Relaxed crystal structures

BiPO4 (P3121), relaxed in PBE:
{"group": "P3_121", "cell": {"a": 7.098, "c": 6.52}, "sites": [["Bi", "3a", 0.4887, 0, "1/3"], ["P", "3b", 0.443, 0, "5/6"], ["O", "6c", 0.1244, 0.6285, 0.3257], ["O", "6c", 0.2411, 0.846, 0.7011]]}

PbWO4 (P3121), relaxed in PBE:
{"group": "P3_121", "cell": {"a": 7.956, "c": 7.355}, "sites": [["Pb", "3a", 0.4976, 0, "1/3"], ["W", "3b", 0.4379, 0, "5/6"], ["O", "6c", 0.1147, 0.6209, 0.3382], ["O", "6c", 0.2223, 0.8236, 0.7196]]}

SrWO4 (P6422), relaxed in PBE:
{"group": "P6_422", "cell": {"a": 7.751, "c": 7.264}, "sites": [["Sr", "3c", 0.5, 0, 0], ["W", "3d", 0.5, 0, 0.5], ["O", "12k", 0.1498, 0.4449, 0.684]]}

PbSnF4 (P3121), relaxed in PBE:
{"group": "P3_121", "cell": {"a": 4.272, "c": 20.46}, "sites": [["Pb", "3a", 0.3272, 0, "1/3"], ["Sn", "3b", 0.3837, 0, "5/6"], ["F", "6c", 0.3273, 0.9508, 0.2067], ["F", "6c", 0.3344, 0.9687, 0.7086]]}

TlBiF4 (P3121), relaxed in PBE:
{"group": "P3_121", "cell": {"a": 4.22, "c": 22.532}, "sites": [["Tl", "3a", 0.3329, 0, "1/3"], ["Bi", "3b", 0.3363, 0, "5/6"], ["F", "6c", 0.3335, 0.9808, 0.1858], ["F", "6c", 0.3338, 0.9982, 0.7328]]}

TlLuF4 (R-3m), relaxed in PBE:
{"group": "R-3m", "cell": {"a": 3.991, "c": 22.521}, "sites": [["Tl", "3a", 0, 0, 0], ["Lu", "3b", 0, 0, 0.5], ["F", "6c", 0, 0, 0.1483], ["F", "6c", 0, 0, 0.405]]}

Tl3LuF6 (P21/c), no spin, relaxed in PBE:
{"group": "P2_1/n", "cell": {"a": 6.51, "b": 6.92, "c": 9.468, "beta": 90.84}, "sites": [["Lu", "2a", 0, 0, 0], ["Tl", "2d", 0, 0, 0.5], ["Tl", "4e", 0.511, 0.9605, 0.2417], ["F", "4e", 0.1059, 0.0595, 0.2135], ["F", "4e", 0.7204, 0.1595, 0.0371], ["F", "4e", 0.1559, 0.2573, 0.9291]]}

BiOF (P3121), relaxed in PBE:
{"group": "P3_121", "cell": {"a": 4.107, "c": 20.199}, "sites": [["Bi", "3a", 0.3211, 0, "1/3"], ["Bi", "3b", 0.4449, 0, "5/6"], ["O", "6c", 0.3351, 0.9842, 0.2179], ["F", "6c", 0.334, 0.9773, 0.6938]]}
